Relaxed structures from a DFT study of an O vacancy near the interface of amorphous HfO2 on amorphous Al2O3

They can include metastable forms and reference structures, such as a clean host or a free molecule. Learned potentials proposed many of the starting structures, and made any amorphous part.

A reaction's end (Al52H2Hf40O157, charge +2), relaxed in r2SCAN:
251
Lattice="11 0 0 0 11 0 0 0 23.3476" pbc="T T T"
Al 3.311 7.168 0.03
O 0.765 4.52 0.151
Hf 0.059 6.558 0.237
Hf 1.207 9.507 0.339
Hf 4.706 2.296 0.44
O 2.439 0.172 0.541
O 9.685 3.084 0.518
O 3.761 5.462 0.541
O 7.111 7.267 0.614
Hf 8.188 1.845 0.815
Hf 4.53 9.994 0.979
O 10.063 8.23 1.148
Hf 8.08 8.94 1.1
O 1.745 7.613 1.185
O 4.43 7.834 1.333
O 8.6 10.979 1.478
O 7.498 4.989 1.577
O 0.998 1.937 1.677
Hf 5.387 5.823 1.824
O 6.325 9.82 1.819
O 5.085 3.759 1.947
O 4.433 1.15 2.012
O 10.214 5.655 2.02
Hf 0.089 3.769 2.137
O 0.897 9.864 2.357
O 7.101 1.776 2.647
Hf 2.356 0.715 2.743
O 3.457 9.935 2.67
O 1.681 4.403 3.009
Hf 2.927 7.997 3.072
Hf 10.705 8.302 3.125
O 8.464 9.034 3.172
Hf 8.455 5.269 3.318
O 3.953 6.287 3.337
Hf 7.395 10.886 3.362
O 9.556 3.48 3.521
O 6.615 6.466 3.486
Hf 5.296 2.624 3.645
O 1.219 7.152 3.712
O 3.494 1.801 4.132
O 9.445 6.964 4.174
O 7.091 3.973 4.334
O 1.261 0.853 4.432
O 8.973 0.547 4.49
O 4.505 4.212 4.586
Hf 2.614 5.16 4.556
Hf 7.483 7.938 4.721
O 6.38 9.756 4.75
Hf 8.395 2.504 5.013
O 3.228 8.494 4.979
O 10.8 9.132 4.965
O 6.451 1.563 5.161
Hf 10.772 0.081 5.451
O 1.913 3.506 5.527
Hf 5.727 5.554 5.562
O 7.771 6.044 5.708
O 5.775 7.575 5.862
O 1.356 6.04 6.034
Hf 4.655 9.268 6.021
O 4.168 0.245 6.109
Hf 2.625 1.616 6.054
O 10.075 5.082 6.093
Hf 10.551 7.18 6.063
O 10.31 2.069 6.166
O 8.601 8.593 6.222
O 3.846 5.8 6.492
O 1.427 0.008 6.817
O 4.323 2.791 6.949
O 8.141 3.164 6.889
Hf 0.672 4.134 6.956
Hf 5.661 1.236 7.153
O 0.936 8.188 7.303
Hf 8.419 5.117 7.41
O 9.912 10.615 7.404
O 7.737 0.812 7.502
O 6.301 4.997 7.452
Hf 2.586 6.935 7.624
Hf 7.923 9.822 7.565
O 5.885 10.116 7.703
O 1.609 2.426 7.817
O 9.608 6.91 7.848
O 3.708 8.687 7.847
Hf 9.441 1.765 8.026
Hf 0.674 9.915 8.323
O 10.107 3.804 8.367
O 1.507 5.331 8.39
Hf 4.857 4.05 8.493
O 3.9 0.82 8.733
O 5.999 2.402 8.874
O 4.12 5.901 9.265
O 0.013 0.789 9.363
O 8.386 9.228 9.368
Hf 4.287 9.931 9.413
O 8.369 5.47 9.501
Hf 2.185 1.651 9.593
O 3.225 3.483 9.655
O 2.123 10.335 9.738
Hf 9.429 7.36 9.838
O 2.248 7.296 9.945
O 0.001 8.651 9.899
O 8.935 2.196 9.975
O 5.799 8.449 10.018
Hf 2.239 5.208 10.248
Hf 9.64 4.102 10.301
O 0.821 3.756 10.521
O 5.843 10.958 10.459
Hf 5.464 1.922 10.788
O 5.568 3.996 10.774
Hf 4.526 7.129 10.845
O 10.488 5.997 10.978
Hf 7.227 9.591 11.053
O 3.641 8.95 11.232
Hf 10.202 0.808 11.252
O 3.608 1.489 11.267
Hf 1.53 8.862 11.325
O 8.399 7.864 11.519
O 1.173 1.476 11.648
O 8.258 0.26 11.737
H 8.086 4.325 11.756
Al 6.487 4.722 12.018
O 3.22 5.93 11.999
O 6.161 6.466 11.999
O 10.118 2.895 12.08
O 10.943 10.1 12.065
Al 0.917 3.224 12.216
O 6.423 2.067 12.626
Al 10.754 6.226 12.722
Al 2.688 1.198 12.759
O 1.09 7.429 12.802
H 9.509 3.009 12.888
Al 7.457 7.318 12.962
O 6.818 9.087 12.999
O 0.679 4.773 13.107
O 2.081 10.451 13.206
Al 8.048 1.268 13.251
O 2.232 2.899 13.385
O 9.037 6.116 13.428
O 9.84 0.834 13.592
Al 2.741 6.593 13.615
O 4.202 0.638 13.666
O 6.636 4.584 13.807
Al 0.306 10.665 13.843
O 3.507 8.189 13.993
O 8.705 2.893 14.064
Al 5.576 1.567 14.155
Al 8.345 4.63 14.214
Al 3.534 10.001 14.259
O 6.999 0.507 14.497
O 4.402 5.888 14.451
Al 1.525 4.086 14.701
O 6.791 7.263 14.739
Al 6.794 9.745 14.651
O 0.837 1.176 14.921
Al 10.25 2.105 14.938
Al 4.881 7.551 15.022
Al 5.404 4.645 15.111
O 1.968 5.827 15.077
O 10.742 9.65 15.176
O 5.232 2.857 15.33
O 10.795 3.821 15.344
O 5.158 9.481 15.273
O 8.161 9.221 15.639
O 3.008 10.754 15.779
O 8.404 5.193 15.883
O 2.378 3.174 15.999
Al 8.158 7.4 15.969
Al 2.183 1.312 16.064
O 9.936 7.101 16.168
O 9.519 1.237 16.263
Al 9.28 10.428 16.372
Al 10.237 5.2 16.482
Al 0.042 8.476 16.478
O 4.305 7.362 16.689
Al 2.267 6.272 16.816
O 5.845 4.906 16.875
Al 4.324 10.309 16.994
Al 5.478 2.428 17.114
O 1.61 7.943 17.127
O 5.264 0.758 17.152
O 7.223 2.859 17.351
Al 7.606 4.659 17.4
O 0.71 5.537 17.363
O 7.335 7.193 17.53
Al 8.465 1.654 17.592
O 10.348 9.723 17.614
O 8.006 10.97 17.648
O 2.486 1.537 17.761
Al 2.54 3.377 17.792
O 3.18 5.18 17.889
Al 5.585 7.652 17.851
O 9.58 4.385 17.962
O 5.534 9.379 18.037
O 2.967 10.074 18.214
O 4.404 3.17 18.393
Al 4.882 4.989 18.457
Al 2.111 8.662 18.68
Al 6.901 10.224 18.757
O 1.163 3.548 18.942
O 9.124 2.06 19.139
Al 0.163 5.058 19.052
O 7.615 5.132 19.114
O 5.307 6.587 19.191
Al 10.692 10.386 19.239
Al 2.684 0.507 19.272
Al 8.009 6.971 19.317
O 9.735 6.872 19.51
O 0.854 0.642 19.562
Al 8.834 3.846 19.618
O 7.664 8.844 19.554
O 0.671 8.991 19.658
O 3.063 7.932 19.941
O 1.128 6.269 19.966
O 6.706 0.444 20.097
Al 1 2.318 20.206
O 2.754 2.006 20.288
O 5.357 4.436 20.266
Al 3.98 3.22 20.409
O 9.447 10.783 20.395
Al 0.009 7.566 20.461
Al 8.273 1.285 20.552
O 10.287 4.234 20.557
O 3.783 10.658 20.552
Al 2.696 6.326 20.79
O 7.854 3.051 20.887
Al 5.713 6.088 21
O 7.267 6.967 21.041
O 2.989 4.547 21.128
Al 3.979 8.901 21.148
Al 5.29 0.319 21.268
Al 7.249 8.706 21.265
O 5.076 2.251 21.43
O 5.667 9.382 21.547
Al 6.394 3.492 21.66
O 4.322 6.979 21.724
O 0.488 2.422 21.916
Al 9.558 10.63 22.145
O 0.079 8.107 22.166
O 8.493 1.014 22.321
Al 10.389 3.876 22.362
O 6.371 5.098 22.434
O 1.944 6.363 22.436
O 8.405 9.312 22.454
O 9.452 5.55 22.72
O 3.12 8.975 22.786
Al 2.517 4.574 22.909
O 0.097 10.966 22.89
O 5.192 0.4 23.044
O 2.838 2.81 23.233
Al 1.361 1.559 23.282
O 6.639 2.726 23.311
Al 7.781 5.746 23.312

A reaction's end (Al52H2Hf40O157, charge +2), relaxed in r2SCAN:
251
Lattice="11 0 0 0 11 0 0 0 23.3476" pbc="T T T"
Al 3.312 7.157 0.031
O 0.759 4.508 0.145
Hf 0.064 6.55 0.227
Hf 1.195 9.488 0.341
Hf 4.702 2.3 0.447
O 2.431 0.158 0.547
O 9.678 3.087 0.517
O 3.768 5.449 0.538
O 7.109 7.242 0.651
Hf 8.181 1.842 0.814
Hf 4.522 9.99 0.97
O 10.069 8.233 1.133
Hf 8.078 8.929 1.074
O 1.737 7.593 1.199
O 4.421 7.826 1.336
O 8.587 10.973 1.469
O 7.509 4.973 1.599
O 0.979 1.925 1.669
Hf 5.398 5.82 1.82
O 6.32 9.805 1.794
O 4.437 1.143 2.014
O 5.092 3.755 1.956
O 10.23 5.673 2.033
Hf 0.073 3.757 2.121
O 0.911 9.827 2.368
Hf 2.349 0.703 2.729
O 7.105 1.772 2.666
O 3.473 9.932 2.686
O 1.691 4.389 2.962
Hf 2.939 8.002 3.09
Hf 10.724 8.235 3.107
O 8.458 9.012 3.153
Hf 8.459 5.268 3.345
O 3.971 6.296 3.35
Hf 7.379 10.863 3.338
O 9.549 3.478 3.517
O 6.615 6.466 3.493
Hf 5.284 2.615 3.661
O 1.252 7.097 3.723
O 3.462 1.812 4.105
O 9.461 6.964 4.188
O 7.077 3.974 4.335
O 1.245 0.826 4.41
O 8.947 0.508 4.477
Hf 2.586 5.152 4.503
O 4.49 4.231 4.562
Hf 7.502 7.952 4.728
O 6.367 9.742 4.737
Hf 8.382 2.472 4.995
O 3.236 8.447 5.022
O 10.819 9.091 4.95
O 6.435 1.575 5.197
Hf 10.754 0.054 5.426
O 1.882 3.513 5.493
Hf 5.766 5.565 5.485
O 7.806 6.029 5.667
O 5.778 7.562 5.87
Hf 2.601 1.593 6.02
Hf 4.661 9.279 6.044
O 4.17 0.242 6.079
O 10.283 2.019 6.113
O 10.133 5.109 6.111
O 1.426 6.069 6.069
Hf 10.579 7.194 6.08
O 8.591 8.62 6.234
O 3.893 5.656 6.634
O 4.277 2.764 6.788
O 1.399 10.996 6.8
O 8.185 3.167 6.864
Hf 0.736 4.178 6.981
Hf 5.623 1.274 7.222
O 0.95 8.193 7.349
O 6.337 4.976 7.373
Hf 8.437 5.104 7.4
O 9.886 10.633 7.396
O 7.693 0.85 7.589
Hf 7.902 9.853 7.583
Hf 2.615 6.973 7.654
O 5.866 10.148 7.697
O 1.635 2.451 7.787
O 9.594 6.923 7.841
O 3.729 8.697 7.902
Hf 9.454 1.761 8
Hf 4.663 4.186 8.162
O 10.182 3.779 8.344
Hf 0.642 9.952 8.334
O 1.595 5.348 8.452
O 3.877 0.872 8.624
O 5.878 2.673 8.906
O 4.176 5.906 9.312
O 0.014 0.846 9.35
O 8.382 9.246 9.368
O 8.407 5.42 9.491
Hf 4.305 10.08 9.452
Hf 2.162 1.691 9.601
O 3.332 3.474 9.611
O 2.101 10.388 9.712
Hf 9.415 7.353 9.831
O 8.91 2.212 9.927
O 0.01 8.647 9.902
O 5.781 8.543 10.001
O 2.322 7.281 10.075
Hf 9.74 4.059 10.273
Hf 2.37 5.164 10.303
O 5.866 0.079 10.432
O 0.944 3.724 10.492
Hf 5.392 2.166 10.845
Hf 4.466 7.313 10.788
O 10.488 5.982 10.946
Hf 7.227 9.689 11.057
O 3.594 1.374 11.195
Hf 10.166 0.939 11.272
H 7.645 4.439 11.281
Hf 1.49 8.981 11.337
O 3.613 9.1 11.252
O 8.311 7.81 11.455
O 5.033 3.927 11.618
O 1.19 1.474 11.659
H 7.817 3.833 11.697
O 8.3 0.268 11.754
O 10.107 2.932 12.02
O 3.344 5.948 12.139
O 5.909 6.624 12.131
O 10.946 10.156 12.058
Al 0.87 3.218 12.221
O 6.479 1.956 12.629
Al 2.701 1.2 12.734
Al 10.675 6.191 12.684
Al 5.135 5.172 12.789
O 0.982 7.468 12.787
Al 7.395 7.29 12.907
O 6.861 9.104 12.98
O 0.773 4.849 13.052
O 2.093 10.427 13.217
Al 8.08 1.312 13.296
O 8.954 6.005 13.333
O 2.249 2.925 13.353
O 9.858 0.849 13.595
Al 2.462 6.702 13.556
O 4.206 0.651 13.652
Al 0.307 10.697 13.839
O 6.535 4.536 13.896
O 3.466 8.126 14
Al 5.625 1.529 14.138
O 8.607 2.834 14.237
Al 8.255 4.545 14.196
Al 3.566 9.997 14.252
O 4.496 5.681 14.441
O 7.022 0.462 14.546
Al 6.815 9.702 14.645
Al 1.568 4.096 14.677
O 6.773 7.262 14.714
O 0.868 1.204 14.886
Al 10.221 2.146 14.892
Al 4.871 7.483 14.972
O 2.015 5.846 15.068
O 5.149 9.429 15.222
O 10.767 9.656 15.169
O 10.835 3.852 15.289
Al 5.465 4.473 15.313
O 5.266 2.685 15.488
O 8.176 9.182 15.653
O 3.094 10.803 15.783
O 8.402 5.2 15.864
Al 8.168 7.35 15.94
Al 2.199 1.337 16.036
O 2.414 3.193 15.988
O 9.965 7.082 16.11
O 9.624 1.233 16.286
Al 10.264 5.2 16.438
Al 9.289 10.426 16.366
Al 0.051 8.467 16.461
O 4.279 7.216 16.621
Al 2.333 6.272 16.817
O 5.88 4.883 16.978
Al 4.296 10.283 17.045
O 1.622 7.932 17.126
Al 5.55 2.293 17.27
O 0.745 5.524 17.337
O 7.268 2.848 17.427
Al 7.663 4.68 17.435
O 5.381 0.61 17.523
O 7.337 7.128 17.501
O 8.029 -0.001 17.632
Al 8.559 1.669 17.596
O 10.348 9.691 17.608
O 2.542 1.532 17.738
Al 2.562 3.366 17.788
Al 5.573 7.545 17.792
O 9.594 4.404 17.948
O 3.204 5.14 17.913
O 5.475 9.253 17.954
O 2.925 10.064 18.214
O 4.431 3.124 18.446
Al 4.899 4.938 18.524
Al 6.747 10.323 18.623
Al 2.085 8.647 18.692
O 1.167 3.521 18.919
Al 0.193 5.035 19.018
O 9.181 2.066 19.167
O 7.642 5.145 19.155
O 5.297 6.562 19.19
Al 10.675 10.373 19.225
Al 2.672 0.503 19.268
Al 7.983 7.026 19.302
O 0.84 0.64 19.52
O 9.701 6.956 19.505
O 7.556 8.909 19.466
Al 8.842 3.852 19.638
O 0.668 8.999 19.679
O 3.056 7.921 19.941
O 1.112 6.269 19.953
O 6.692 0.446 20.104
Al 0.971 2.303 20.192
O 2.728 1.991 20.299
O 5.348 4.432 20.305
Al 3.96 3.2 20.435
O 9.445 10.77 20.396
Al 8.27 1.269 20.541
Al 10.994 7.571 20.46
O 3.779 10.651 20.538
O 10.307 4.247 20.55
Al 2.686 6.318 20.786
O 7.85 3.04 20.884
Al 5.729 6.107 21.006
O 7.248 7.034 21.019
O 2.967 4.537 21.126
Al 3.971 8.894 21.149
Al 7.228 8.783 21.189
Al 5.281 0.318 21.273
O 5.066 2.25 21.45
O 5.642 9.397 21.58
Al 6.394 3.495 21.662
O 4.318 6.974 21.726
O 0.471 2.406 21.909
Al 9.554 10.628 22.143
O 0.087 8.099 22.17
O 8.495 1.018 22.32
Al 10.39 3.869 22.353
O 6.406 5.111 22.427
O 1.942 6.353 22.437
O 8.386 9.315 22.431
O 9.454 5.543 22.721
O 3.105 8.964 22.788
Al 2.514 4.564 22.91
O 0.094 10.957 22.894
O 5.181 0.408 23.051
O 2.828 2.799 23.235
Al 1.349 1.543 23.275
O 6.637 2.733 23.317
Al 7.796 5.733 23.34

A reaction's end (Al52H2Hf40O157, charge +2), relaxed in HSE06:
251
Lattice="11 0 0 0 11 0 0 0 23.3476" pbc="T T T"
Al 3.321 7.146 0.016
O 0.768 4.506 0.148
Hf 0.075 6.541 0.212
Hf 4.7 2.303 0.425
Hf 1.187 9.466 0.356
O 9.689 3.083 0.525
O 3.772 5.438 0.526
O 2.417 0.145 0.55
O 7.169 7.276 0.606
Hf 8.185 1.847 0.821
Hf 4.548 9.984 0.936
Hf 8.135 8.937 1.094
O 1.763 7.564 1.185
O 10.128 8.235 1.157
O 4.444 7.795 1.321
O 8.597 10.978 1.48
O 7.507 4.991 1.567
O 0.982 1.912 1.671
Hf 5.39 5.791 1.806
O 6.34 9.804 1.775
O 5.095 3.743 1.941
O 4.442 1.147 1.993
Hf 0.107 3.755 2.12
O 10.266 5.703 2.053
O 0.967 9.739 2.4
O 3.513 9.913 2.637
Hf 2.329 0.644 2.716
O 7.124 1.765 2.677
O 1.71 4.359 2.977
Hf 2.987 7.978 3.04
Hf 10.787 8.096 3.143
O 8.441 8.987 3.165
Hf 8.449 5.253 3.311
Hf 7.368 10.842 3.335
O 4.023 6.274 3.38
O 9.556 3.482 3.506
O 6.646 6.47 3.472
Hf 5.241 2.579 3.635
O 1.351 6.996 3.713
O 3.432 1.735 4.086
O 9.453 6.914 4.223
O 7.08 3.972 4.304
O 1.187 0.771 4.381
O 8.934 0.488 4.478
O 4.444 4.171 4.536
Hf 2.542 5.177 4.544
Hf 7.491 7.94 4.735
O 6.405 9.745 4.785
Hf 8.375 2.45 4.948
O 3.222 8.488 4.945
O 10.797 9.005 4.945
O 6.403 1.562 5.149
Hf 5.704 5.563 5.391
Hf 10.724 10.97 5.42
O 1.801 3.49 5.481
O 7.76 6.029 5.705
O 5.761 7.558 5.817
Hf 2.528 1.542 5.969
Hf 4.617 9.224 6.045
O 4.089 0.177 6.115
O 10.287 1.985 6.131
O 1.266 6.045 6.142
O 10.042 5.085 6.23
Hf 10.366 7.144 6.215
O 8.595 8.527 6.308
O 3.842 5.724 6.461
O 4.144 2.673 6.717
O 8.162 3.095 6.832
O 1.374 10.916 6.765
Hf 0.694 4.064 7.004
Hf 5.579 1.227 7.135
O 6.175 4.901 7.263
Hf 8.281 5.005 7.386
O 0.736 8.167 7.412
O 9.87 10.601 7.401
O 7.668 0.789 7.541
Hf 7.875 9.82 7.615
Hf 2.457 6.937 7.658
O 5.839 10.066 7.712
O 1.612 2.313 7.812
O 3.643 8.643 7.85
Hf 9.419 1.73 8.002
Hf 4.426 4.193 8.006
O 9.387 6.773 8.082
O 2.179 4.878 8.181
O 10.12 3.767 8.417
Hf 0.658 9.977 8.354
O 5.837 2.628 8.6
O 3.989 0.827 8.79
O 4.231 5.953 9.333
O 0 0.78 9.379
O 8.403 9.348 9.433
Hf 4.33 9.889 9.446
O 7.968 4.999 9.503
Hf 2.184 1.61 9.648
O 1.808 6.927 9.604
O 3.494 3.334 9.721
O 2.154 10.371 9.739
O 8.885 2.122 9.941
H 7.091 4.697 9.854
Hf 9.517 7.548 9.943
O 0.036 8.774 10.032
O 5.865 8.494 10.089
Hf 2.394 5.165 10.247
Hf 9.627 3.985 10.38
O 5.827 0.057 10.468
Hf 5.256 2.132 10.462
O 0.928 3.786 10.49
O 5.758 4.072 10.786
Hf 4.823 6.992 10.92
O 10.235 5.953 10.988
O 3.558 8.691 11.051
Hf 7.217 9.737 11.133
Hf 10.15 0.896 11.299
O 3.575 1.402 11.275
Hf 1.517 9.008 11.486
O 1.18 1.469 11.647
O 8.423 7.96 11.569
O 8.218 0.372 11.819
H 8.199 4.292 11.935
O 3.274 6 11.944
O 10.124 2.846 12.009
O 6.334 6.306 12.077
Al 0.871 3.225 12.196
O 10.933 10.167 12.16
Al 6.567 4.391 12.256
O 6.378 2.374 12.633
Al 10.722 6.22 12.695
O 1.065 7.436 12.718
Al 2.68 1.242 12.77
Al 7.516 7.295 12.999
O 6.771 9.086 13.007
O 0.685 4.804 13.058
O 2.113 10.432 13.186
Al 8.065 1.471 13.287
O 2.223 2.95 13.351
O 9.074 6.173 13.503
O 9.822 0.874 13.636
Al 2.808 6.613 13.596
O 4.175 0.717 13.699
Al 0.28 10.746 13.887
O 6.718 4.64 14.004
O 3.546 8.228 13.959
Al 5.553 1.691 14.091
O 8.653 2.899 14.258
Al 8.454 4.634 14.292
Al 3.573 10.053 14.281
O 6.94 0.589 14.406
O 4.435 5.921 14.433
Al 6.802 9.827 14.628
Al 1.51 4.132 14.669
O 6.812 7.319 14.771
O 0.861 1.239 14.88
Al 10.217 2.176 14.917
O 1.992 5.871 15.039
Al 4.924 7.597 15.008
Al 5.417 4.69 15.179
O 10.774 9.708 15.215
O 10.782 3.913 15.318
O 5.167 9.538 15.269
O 5.198 2.893 15.375
O 8.174 9.298 15.62
O 3.021 10.8 15.789
Al 2.189 1.365 16.045
O 2.352 3.219 15.983
O 8.456 5.271 15.951
Al 8.179 7.462 15.985
O 9.957 7.173 16.207
O 9.605 1.277 16.307
Al 9.312 10.479 16.377
Al 10.257 5.269 16.51
Al 0.063 8.528 16.506
O 4.32 7.382 16.663
Al 2.3 6.312 16.789
O 5.864 4.957 16.914
Al 4.332 10.353 17.008
Al 5.502 2.441 17.133
O 1.633 7.976 17.132
O 5.298 0.773 17.273
O 7.244 2.902 17.359
Al 7.615 4.703 17.414
O 0.754 5.569 17.354
O 7.346 7.248 17.543
O 8.019 0.023 17.64
Al 8.498 1.702 17.587
O 10.355 9.759 17.636
O 2.514 1.576 17.741
Al 2.558 3.415 17.768
Al 5.593 7.67 17.839
O 3.205 5.207 17.858
O 9.654 4.429 18.007
O 5.529 9.393 18.023
O 2.971 10.102 18.214
O 4.415 3.205 18.4
Al 4.89 5.018 18.465
Al 2.124 8.69 18.688
Al 6.88 10.284 18.725
O 1.212 3.569 18.947
Al 0.205 5.055 19.039
O 9.123 2.102 19.147
O 7.651 5.172 19.12
O 5.307 6.615 19.189
Al 10.709 10.421 19.246
Al 2.698 0.538 19.254
Al 8.01 7.029 19.318
O 0.873 0.676 19.547
O 9.722 6.953 19.544
Al 8.865 3.886 19.629
O 7.633 8.903 19.553
O 0.689 9.027 19.671
O 3.065 7.949 19.949
O 1.132 6.291 19.958
O 6.712 0.469 20.108
Al 1.028 2.34 20.207
O 2.779 2.016 20.287
O 5.378 4.46 20.264
Al 4 3.237 20.385
O 9.468 10.828 20.399
Al 0.026 7.595 20.457
O 3.792 10.666 20.546
Al 8.281 1.316 20.551
O 10.329 4.242 20.568
Al 2.703 6.334 20.782
O 7.887 3.091 20.91
Al 5.725 6.111 20.992
O 7.259 7.01 21.035
O 3.002 4.554 21.113
Al 3.979 8.916 21.153
Al 5.29 0.339 21.257
Al 7.245 8.748 21.259
O 5.089 2.28 21.427
O 5.658 9.399 21.587
Al 6.409 3.513 21.661
O 4.322 6.981 21.72
O 0.492 2.405 21.914
Al 9.562 10.658 22.142
O 0.113 8.1 22.173
O 8.495 1.034 22.325
Al 10.394 3.858 22.359
O 6.384 5.12 22.432
O 1.95 6.341 22.428
O 8.426 9.328 22.443
O 9.463 5.536 22.73
O 3.117 8.961 22.795
Al 2.521 4.558 22.889
O 0.093 10.95 22.914
O 5.172 0.422 23.027
O 2.827 2.796 23.224
Al 1.349 1.536 23.281
O 6.641 2.732 23.313
Al 7.796 5.754 23.306
